Relaxed surfaces of ZrGePt (F-43m)

Miller indices refer to the conventional cell with roughly a = 6.2 Å. A slab's termination, or an adsorbate's site, needn't be the most stable one. Unless it was free, the lattice is the bulk crystal's, which may come from another functional.

A (111) slab (4 Ge, 4 Pt and 4 Zr atoms), relaxed in r2SCAN with the first 6 atoms held:
12
Lattice="4.3628 0 0 -2.1814 3.7783 0 0 0 27.4677" pbc="T T F"
Ge 2.181 1.259 11.062
Pt 0 0 11.953
Zr 0 2.519 12.843
Ge 0 0 14.624
Pt 0 2.519 15.515
Zr 2.181 1.259 16.405
Ge 0 2.519 7.823
Pt 2.181 1.259 8.416
Zr 0 0 9.25
Ge 0 2.519 18.192
Pt 2.181 1.259 19.115
Zr 0 0 19.865

A (100) slab (10 Ge, 10 Pt and 10 Zr atoms), relaxed in r2SCAN:
30
Lattice="6.1699 0 0 0 6.1699 0 0 0 30.4247" pbc="T T F"
Pt 1.542 4.627 7.931
Ge 3.141 0.056 8.999
Ge 6.114 3.029 8.999
Zr 6.026 0.144 9.063
Zr 3.229 2.941 9.063
Pt 1.542 1.542 10.618
Pt 4.627 4.627 10.619
Zr 3.087 0.002 12.13
Ge 6.165 0.004 12.123
Ge 3.089 3.08 12.123
Zr 6.168 3.083 12.13
Pt 4.627 1.542 13.67
Pt 1.542 4.627 13.664
Zr 0.004 0 15.212
Ge 3.086 0 15.212
Zr 3.081 3.085 15.212
Ge 6.169 3.085 15.212
Pt 1.542 1.542 16.761
Pt 4.627 4.627 16.754
Ge 3.089 3.089 18.302
Zr 6.168 3.087 18.295
Zr 3.087 6.168 18.295
Ge 6.165 6.165 18.302
Pt 4.627 1.542 19.806
Pt 1.542 4.627 19.806
Ge 6.114 3.141 21.426
Zr 3.229 3.229 21.361
Zr 6.026 6.026 21.361
Ge 3.141 6.114 21.426
Pt 1.542 1.542 22.493

A (110) slab (7 Ge, 7 Pt and 7 Zr atoms), relaxed in r2SCAN:
21
Lattice="4.3628 0 0 0 6.1699 0 0 0 28.0883" pbc="T T F"
Zr 0 6.098 7.481
Ge 0 2.958 7.561
Pt 2.181 1.469 7.65
Ge 2.181 0 9.691
Zr 2.181 3.129 9.676
Pt 0 4.694 9.685
Zr 0 0.045 11.867
Pt 2.181 1.573 11.865
Ge 0 3.121 11.865
Ge 2.181 0.031 14.044
Zr 2.181 3.118 14.044
Pt 0 4.666 14.044
Zr 0 0.045 16.221
Pt 2.181 1.573 16.223
Ge 0 3.121 16.224
Ge 2.181 0 18.397
Zr 2.181 3.129 18.412
Pt 0 4.694 18.403
Pt 2.181 1.469 20.438
Ge 0 2.958 20.528
Zr 0 6.098 20.607

A (331) slab (10 Ge, 10 Pt and 10 Zr atoms), relaxed in r2SCAN with the first 12 atoms held:
30
Lattice="4.3628 0 0 2.1814 9.5085 0 0 0 28.447" pbc="T T F"
Ge 4.363 4.004 11.746
Pt 2.181 2.502 12.1
Zr 4.363 1.001 12.454
Ge 2.181 7.507 13.162
Pt 4.363 6.005 13.516
Zr 2.181 4.504 13.87
Ge 2.181 1.501 14.577
Pt 0 0 14.931
Zr 4.363 8.007 15.285
Ge 4.363 5.004 15.993
Pt 2.181 3.503 16.347
Zr 4.363 2.002 16.701
Ge 4.366 2.65 7.84
Pt 2.186 1.359 8.06
Zr 2.186 9.288 8.241
Ge 2.186 6.421 8.956
Pt 4.369 4.99 9.264
Zr 2.183 3.517 9.575
Ge 2.183 0.438 10.388
Pt 2.182 8.495 10.714
Zr 4.365 6.982 11.021
Ge 2.182 8.547 17.441
Pt 4.364 7.059 17.741
Zr 2.182 5.549 18.064
Ge 2.181 2.422 18.828
Pt 4.362 0.962 19.245
Zr 4.361 8.92 19.604
Ge 4.36 5.93 20.213
Pt 2.175 4.446 20.404
Zr 4.357 3.047 20.839
